Relaxed surfaces of CsRbWMo2Tc3Sb3Se3 (P21/m)

Miller indices refer to the conventional cell with roughly a = 9.6 Å, b = 4.5 Å, c = 17.0 Å, beta = 89.3°. A slab's termination, or an adsorbate's site, needn't be the most stable one. Unless it was free, the lattice is the bulk crystal's, which may come from another functional.

A (111) slab (6 Cs, 12 Mo, 6 Rb, 18 Sb, 18 Se, 18 Tc and 6 W atoms), relaxed in r2SCAN+rVV10:
84
Lattice="10.6337 0 0 2.0544 17.4285 0 0 0 28.6601" pbc="T T F"
Se 5.629 11.396 8.246
Sb 9.956 3.215 8.28
Mo 5.252 13.889 8.771
Tc 9.686 5.778 8.956
Sb 4.94 16.607 9.007
Se 9.35 8.253 9.332
W 7.32 12.78 9.563
Cs 11.9 16.97 9.585
Tc 1.11 4.618 9.7
Rb 5.773 8.407 9.93
Tc 6.999 15.175 9.935
Sb 7.184 5.086 10.024
Se 2.907 13.398 9.986
Mo 11.456 7.02 10.117
Cs 4.671 2.325 10.317
Sb 9.4 14.194 10.64
Rb 11.021 10.986 10.72
Mo 5.085 12.175 10.736
Tc 9.51 3.981 10.847
Se 3.005 5.889 10.797
Tc 4.704 14.785 11.148
W 9.164 6.6 11.346
Sb 1.03 2.597 11.662
Se 7.303 11.081 11.655
Tc 6.983 13.613 12.013
Sb 8.094 2.072 12.235
Mo 0.79 5.384 12.155
Se 3.649 10.385 12.166
Sb 6.548 16.275 12.465
Se 11.024 7.957 12.628
Mo 3.244 13.002 12.603
Tc 7.677 4.753 12.754
Sb 2.901 15.796 13.04
Se 7.301 7.27 13.16
W 5.463 11.867 13.437
Tc 9.92 3.586 13.601
Sb 5.245 3.984 13.859
Se 11.579 12.489 13.88
Tc 5.086 14.438 13.881
Cs 9.96 16.05 13.904
Mo 9.548 6.148 14.011
Rb 3.715 7.354 13.98
Mo 3.14 11.28 14.65
Rb 8.973 10.075 14.68
Cs 2.728 1.379 14.756
Tc 7.602 2.991 14.779
Se 1.11 4.94 14.78
Sb 7.443 13.444 14.801
Tc 2.768 13.843 15.059
W 7.225 5.562 15.223
Se 5.387 10.158 15.5
Sb 9.787 1.632 15.62
Tc 5.011 12.675 15.906
Se 1.664 9.471 16.032
Mo 9.444 4.427 16.057
Sb 6.14 1.154 16.195
Sb 4.594 15.356 16.425
Se 9.039 7.044 16.494
Mo 11.898 12.045 16.505
Tc 5.705 3.815 16.647
Se 5.385 6.348 17.005
Sb 11.658 14.831 16.998
W 3.524 10.829 17.314
Tc 7.984 2.643 17.512
Tc 3.178 13.448 17.813
Mo 7.603 5.253 17.924
Rb 1.667 6.443 17.94
Se 9.683 11.539 17.863
Sb 3.288 3.234 18.02
Cs 8.017 15.103 18.343
Mo 1.232 10.408 18.543
Sb 5.504 12.342 18.636
Tc 5.689 2.254 18.725
Se 9.781 4.031 18.674
Rb 6.915 9.021 18.73
Tc 11.579 12.81 18.96
Cs 0.788 0.459 19.075
W 5.369 4.648 19.097
Se 3.338 9.176 19.328
Sb 7.748 0.821 19.653
Tc 3.002 11.651 19.704
Mo 7.436 3.54 19.89
Se 7.059 6.033 20.415
Sb 2.732 14.213 20.38

A (012) slab (6 Cs, 12 Mo, 6 Rb, 18 Sb, 18 Se, 18 Tc and 6 W atoms), relaxed in r2SCAN+rVV10:
84
Lattice="9.6406 0 0 0.1775 19.1923 0 0 0 28.7643" pbc="T T F"
Sb 8.855 5.351 8.206
Se 4.382 14.713 8.379
Mo 2.029 15.56 8.831
Tc 6.622 6.557 8.993
Se 9.29 16.413 9.137
Sb 4.13 7.473 9.226
Cs 2.395 4.023 9.609
Mo 8.656 7.773 9.633
Tc 3.949 16.898 9.564
Rb 7.417 13.541 9.904
Tc 1.646 17.708 9.952
Sb 6.073 4.081 10.142
Se 1.423 13.252 10.079
W 6.403 8.682 10.151
Cs 7.307 0.35 10.336
Sb 3.474 0.158 10.6
Se 8.429 10.144 10.742
Rb 2.353 10.07 10.846
W 3.507 14.705 10.819
Tc 8.228 5.603 10.916
Mo 0.979 15.582 11.238
Tc 5.713 6.504 11.384
Se 0.624 6.962 11.637
Sb 5.659 16.274 11.724
Tc 3.088 17.074 12.028
Sb 9.223 3.316 12.185
Mo 7.887 7.918 12.158
Se 4.459 12.664 12.287
Sb 0.627 17.995 12.601
Se 5.429 8.712 12.667
Mo 1.953 13.443 12.716
Tc 6.757 4.273 12.779
Sb 4.138 4.975 13.072
Se 9.169 14.318 13.133
Tc 4.028 14.904 13.528
Mo 8.823 5.757 13.571
Cs 2.49 1.731 13.933
Tc 1.529 15.708 13.948
Sb 6.277 1.87 13.995
W 6.365 6.575 14.004
Se 1.41 11.12 13.968
Rb 7.389 11.37 14
Tc 8.289 3.484 14.817
Rb 2.429 7.822 14.764
Se 8.408 8.073 14.797
W 3.453 12.617 14.76
Sb 3.541 17.322 14.769
Cs 7.329 17.462 14.831
Tc 5.79 4.289 15.237
Mo 0.995 13.435 15.194
Se 0.65 4.874 15.631
Sb 5.68 14.217 15.692
Mo 7.865 5.749 16.049
Tc 3.061 14.919 15.985
Se 4.389 10.48 16.098
Sb 9.191 1.197 16.163
Se 5.359 6.529 16.477
Mo 1.931 11.274 16.606
Sb 0.595 15.877 16.579
Tc 6.731 2.118 16.736
Sb 4.159 2.918 17.041
Se 9.194 12.23 17.128
Tc 4.105 12.688 17.381
Mo 8.839 3.611 17.526
Tc 1.59 13.589 17.848
W 6.311 4.487 17.945
Rb 7.465 9.122 17.919
Se 1.39 9.048 18.022
Sb 6.344 19.035 18.164
Cs 2.511 18.842 18.429
W 3.415 10.51 18.613
Sb 3.745 15.111 18.622
Se 8.395 5.94 18.685
Tc 8.172 1.484 18.812
Rb 2.401 5.652 18.861
Mo 1.162 11.419 19.131
Tc 5.869 2.294 19.201
Cs 7.423 15.169 19.156
Sb 5.688 11.719 19.538
Se 0.528 2.779 19.627
Tc 3.196 12.636 19.772
Mo 7.789 3.632 19.933
Se 5.436 4.48 20.385
Sb 0.963 13.841 20.558

A (012) slab (6 Cs, 12 Mo, 6 Rb, 18 Sb, 18 Se, 18 Tc and 6 W atoms), relaxed in r2SCAN+rVV10:
84
Lattice="9.6406 0 0 0.1775 19.1923 0 0 0 28.7643" pbc="T T F"
Sb 8.936 5.44 8.181
Se 4.384 14.699 8.384
Mo 2.03 15.548 8.838
Tc 6.657 6.558 8.974
Se 9.293 16.405 9.148
Sb 4.15 7.452 9.191
Cs 2.411 4.036 9.649
Mo 8.67 7.802 9.631
Tc 3.954 16.883 9.572
Rb 7.42 13.516 9.896
Tc 1.653 17.695 9.965
Sb 6.107 4.086 10.122
W 6.401 8.682 10.136
Se 1.425 13.238 10.08
Cs 7.311 0.362 10.33
Sb 3.481 0.142 10.619
Se 8.414 10.161 10.747
Rb 2.355 10.039 10.85
W 3.506 14.684 10.827
Tc 8.243 5.611 10.895
Mo 0.984 15.558 11.246
Tc 5.724 6.499 11.366
Se 0.625 6.975 11.645
Sb 5.67 16.256 11.717
Tc 3.095 17.053 12.037
Mo 7.882 7.924 12.147
Sb 9.204 3.304 12.178
Se 4.452 12.646 12.292
Sb 0.631 17.984 12.6
Se 5.422 8.71 12.651
Mo 1.953 13.437 12.719
Tc 6.746 4.276 12.767
Sb 4.134 4.988 13.083
Se 9.169 14.321 13.148
Tc 4.03 14.889 13.521
Mo 8.818 5.752 13.553
Cs 2.48 1.745 13.928
Tc 1.533 15.706 13.949
Sb 6.255 1.878 14.001
W 6.36 6.578 13.99
Se 1.406 11.122 13.977
Rb 7.394 11.36 14.002
Tc 8.285 3.487 14.815
Rb 2.424 7.833 14.762
Se 8.412 8.071 14.787
W 3.458 12.615 14.774
Sb 3.563 17.315 14.763
Cs 7.338 17.448 14.836
Tc 5.788 4.303 15.243
Mo 1 13.44 15.211
Se 0.649 4.871 15.616
Sb 5.684 14.205 15.682
Mo 7.865 5.755 16.045
Tc 3.072 14.916 15.997
Se 4.396 10.482 16.113
Sb 9.187 1.208 16.164
Se 5.366 6.546 16.473
Mo 1.936 11.268 16.617
Sb 0.614 15.888 16.586
Tc 6.723 2.14 16.727
Sb 4.148 2.937 17.047
Se 9.193 12.217 17.119
Tc 4.095 12.693 17.399
Mo 8.834 3.635 17.518
W 6.312 4.508 17.938
Rb 7.463 9.154 17.914
Tc 1.576 13.581 17.87
Se 1.404 9.032 18.017
Sb 6.337 19.051 18.146
Cs 2.507 18.831 18.434
W 3.417 10.51 18.628
Sb 3.711 15.106 18.643
Se 8.393 5.954 18.684
Tc 8.165 1.497 18.799
Rb 2.398 5.676 18.869
Mo 1.148 11.391 19.133
Cs 7.407 15.156 19.115
Tc 5.864 2.31 19.192
Se 0.525 2.787 19.616
Sb 5.668 11.74 19.573
Tc 3.161 12.634 19.791
Mo 7.788 3.645 19.926
Se 5.434 4.493 20.381
Sb 0.882 13.753 20.583

A (11-1) slab (6 Cs, 12 Mo, 6 Rb, 18 Sb, 18 Se, 18 Tc and 6 W atoms), relaxed in r2SCAN+rVV10:
84
Lattice="10.6337 0 0 -1.7326 17.4634 0 0 0 28.6814" pbc="T T F"
Sb 5.36 3.744 8.142
Se -0.787 11.711 8.318
Tc 0.943 13.452 8.82
W 7.312 5.445 8.941
Sb 2.795 15.346 9.014
Se 9.215 7.131 9.283
Cs 2.751 1.294 9.554
Tc 7.519 3.114 9.618
Mo 1.328 11.162 9.596
Sb -0.875 15.276 9.946
Rb 7.292 9.982 9.969
Tc 3.044 12.871 10.004
Mo 9.357 4.679 10.124
Se 5.489 7.012 10.16
Cs 6.179 16.086 10.353
Sb 9.695 2.009 10.741
Rb 1.896 7.335 10.726
Tc 5.761 4.545 10.825
Se 3.515 10.503 10.784
Mo -0.519 12.605 10.756
Tc 1.379 14.488 11.182
Mo 7.719 6.328 11.359
Sb 5.999 1.976 11.66
Se -0.095 10.147 11.666
Tc 8.01 3.795 12.139
W 1.757 11.982 12.063
Sb 3.354 4.36 12.23
Se 7.833 12.788 12.167
Sb 3.676 13.996 12.526
Se 9.851 5.508 12.632
Tc -1.01 14.571 12.637
W 5.343 6.383 12.751
Sb 0.867 16.517 12.971
Se 7.195 8.239 13.188
Mo -0.617 12.111 13.453
Tc 5.67 3.901 13.573
Sb 7.848 16.357 13.828
Tc 1.244 13.949 13.914
Cs 0.83 2.314 14.027
Mo 7.551 5.731 14.016
Se 3.47 7.864 13.97
Rb 5.216 11.006 13.963
Rb -0.102 8.388 14.719
Se 1.644 11.529 14.712
Mo 8.197 13.663 14.665
Cs 4.284 17.079 14.655
Tc 3.87 5.444 14.768
Sb 7.899 3.037 14.853
Tc -0.556 15.492 15.108
Mo 5.731 7.282 15.228
Se 8.553 11.155 15.493
Sb 4.247 2.877 15.71
W -0.229 13.01 15.93
Tc 6.124 4.823 16.044
Se 5.897 13.886 16.05
Sb 1.438 5.397 16.155
Se 7.915 6.606 16.514
Sb 1.76 15.033 16.452
Tc 7.737 15.599 16.543
W 3.357 7.411 16.618
Se 5.209 9.247 17.016
Sb -0.885 17.418 17.021
Mo 8.029 13.066 17.323
Tc 3.735 4.906 17.499
Mo 5.633 6.789 17.925
Se 1.599 8.891 17.897
Tc -0.647 14.849 17.857
Sb 6.053 17.384 17.94
Rb 3.218 12.059 17.955
Cs 9.568 3.308 18.328
Se -0.375 12.382 18.521
Mo 6.391 14.714 18.557
Sb 5.989 4.118 18.736
Tc 2.07 6.523 18.677
Rb 8.456 9.412 18.712
Cs 4.095 0.636 19.127
Mo 3.786 8.232 19.085
Tc 8.229 16.28 19.064
Se 6.533 12.263 19.398
Sb 2.319 4.047 19.668
W 8.436 13.949 19.74
Tc 4.171 5.942 19.861
Se 5.901 7.683 20.363
Sb -0.246 15.649 20.54

A (100) slab (4 Cs, 8 Mo, 4 Rb, 12 Sb, 12 Se, 12 Tc and 4 W atoms), relaxed in r2SCAN+rVV10:
56
Lattice="4.4872 0 0 0 16.9657 0 0 0 36.862" pbc="T T F"
Se 1.122 5 8.323
Sb 3.365 1.967 9.243
Mo 3.365 4.73 9.735
Tc 1.122 3.328 10.234
Se 3.365 7.341 10.256
Mo 1.122 5.892 10.731
Cs 3.365 15.605 11.132
Rb 1.122 9.626 11.483
Tc 3.365 3.02 11.761
W 3.365 5.59 12.235
Sb 1.122 1.503 12.256
Tc 1.122 4.192 12.743
Sb 1.122 12.969 12.816
Se 1.122 6.717 13.248
Se 3.365 9.999 14.154
Sb 3.365 3.761 14.384
Tc 3.365 12.572 14.491
Sb 3.365 15.284 14.872
W 1.122 11.209 15.067
Tc 1.122 13.796 15.412
Cs 1.122 1.302 16.034
Rb 3.365 6.998 16.108
Mo 3.365 10.966 16.59
Tc 3.365 13.546 16.96
Se 1.122 9.544 17.126
Mo 1.122 12.181 17.513
Sb 1.122 14.974 17.847
Se 1.122 4.792 17.868
Sb 3.365 1.79 19.015
Se 3.365 11.972 18.994
Mo 3.365 4.583 19.349
Se 3.365 7.22 19.736
Tc 1.122 3.218 19.902
Mo 1.122 5.798 20.272
Rb 1.122 9.766 20.754
Cs 3.365 15.462 20.828
Tc 3.365 2.968 21.45
W 3.365 5.555 21.795
Sb 1.122 1.48 21.99
Tc 1.122 4.192 22.371
Sb 1.122 13.003 22.478
Se 1.122 6.765 22.708
Se 3.365 10.047 23.614
Sb 3.365 3.795 24.046
Tc 3.365 12.572 24.119
W 1.122 11.174 24.627
Sb 3.365 15.261 24.606
Tc 1.122 13.744 25.101
Rb 3.365 7.138 25.379
Cs 1.122 1.159 25.73
Mo 3.365 10.872 26.131
Se 1.122 9.423 26.606
Tc 3.365 13.436 26.628
Mo 1.122 12.034 27.127
Sb 1.122 14.797 27.619
Se 3.365 11.764 28.539

A (211) slab (8 Cs, 16 Mo, 8 Rb, 24 Sb, 24 Se, 24 Tc and 8 W atoms), relaxed in r2SCAN+rVV10:
112
Lattice="13.1712 0 0 3.1874 17.2572 0 0 0 31.9886" pbc="T T F"
Se 11.034 11.354 8.236
Mo 10.683 13.884 8.598
Sb 10.445 16.617 8.723
Se 8.102 13.53 9.102
Sb 1.381 2.931 9.871
W 12.374 12.68 9.944
Rb 10.667 8.515 9.998
Tc 12.128 15.09 10.183
Cs 8.963 2.334 10.336
Tc 1.101 5.531 10.362
Se 14.05 8.042 10.548
Mo 9.868 12.228 10.494
Sb 11.505 5.069 10.653
Tc 9.553 14.866 10.693
Cs 3.733 16.642 11.25
Se 7.992 10.58 11.538
Sb 14.158 13.984 11.557
Tc 2.738 4.277 11.732
Mo 7.641 13.223 11.678
Sb 7.333 16.04 11.881
Mo 2.526 6.71 11.974
Se 11.672 11.074 12.031
Tc 13.388 3.851 12.157
Tc 11.425 13.614 12.203
Rb 2.243 10.722 12.319
Se 5.05 12.913 12.269
W 13.116 6.508 12.459
Sb 11.074 16.304 12.462
Sb 11.482 2.116 13.146
W 9.452 12.04 13.181
Se 4.305 5.479 13.325
Tc 11.129 4.831 13.411
Rb 7.218 7.716 13.428
Tc 9.125 14.644 13.381
Sb 1.891 2.375 13.637
Se 10.851 7.399 13.628
Cs 5.61 1.852 13.683
Mo 6.838 11.681 13.694
Sb 8.417 4.271 13.779
Tc 6.513 14.264 13.87
Mo 1.752 5.185 13.952
Se 14.602 7.803 14.208
Se 4.902 10.045 14.676
Cs 13.892 15.989 14.815
Tc 12.916 3.567 14.924
Mo 4.571 12.697 14.897
Sb 11.035 13.568 14.993
Mo 12.645 6.169 15.124
Sb 4.341 15.518 15.109
Se 8.609 10.501 15.246
Tc 10.298 3.183 15.392
Se 15.134 12.384 15.419
Tc 8.315 13.062 15.397
Rb 12.269 10.138 15.464
W 10.008 5.787 15.598
Sb 7.983 15.787 15.59
Sb 8.375 1.47 16.399
W 6.351 11.471 16.391
Rb 4.09 7.119 16.524
Tc 8.043 4.195 16.591
Se 1.225 4.874 16.57
Tc 6.061 14.074 16.597
Se 7.75 6.756 16.743
Sb 12.018 1.739 16.879
Mo 3.713 11.089 16.865
Sb 5.324 3.689 16.995
Mo 11.788 4.56 17.092
Tc 3.443 13.69 17.064
Cs 2.467 1.268 17.173
Se 11.456 7.212 17.313
Se 1.756 9.454 17.781
Mo 14.607 12.072 18.036
Tc 9.846 2.993 18.119
Sb 7.942 12.987 18.21
Mo 9.521 5.576 18.294
Cs 10.749 15.405 18.305
Se 5.508 9.859 18.361
Sb 14.467 14.883 18.352
Tc 7.234 2.613 18.607
Rb 9.141 9.541 18.56
Tc 5.23 12.426 18.578
Se 12.054 11.779 18.664
W 6.907 5.218 18.808
Sb 4.877 15.141 18.843
Sb 5.285 0.953 19.527
W 3.243 10.749 19.53
Se 11.308 4.345 19.719
Rb 14.116 6.535 19.67
Tc 4.934 3.643 19.786
Tc 2.97 13.406 19.832
Se 4.687 6.184 19.957
Mo 13.832 10.547 20.014
Sb 9.025 1.217 20.108
Mo 8.717 4.034 20.311
Tc 13.621 12.98 20.256
Sb 2.2 3.273 20.432
Se 8.366 6.677 20.45
Cs 12.626 0.615 20.739
Tc 6.806 2.391 21.296
Sb 4.854 12.188 21.335
Se 2.309 9.216 21.441
Mo 6.491 5.03 21.495
Tc 15.257 11.726 21.626
Cs 7.396 14.924 21.652
Tc 4.23 2.167 21.805
W 3.985 4.578 22.045
Rb 5.691 8.742 21.991
Sb 14.978 14.326 22.117
Se 8.257 3.727 22.886
Sb 5.913 0.64 23.266
Mo 5.675 3.373 23.39
Se 5.324 5.904 23.753
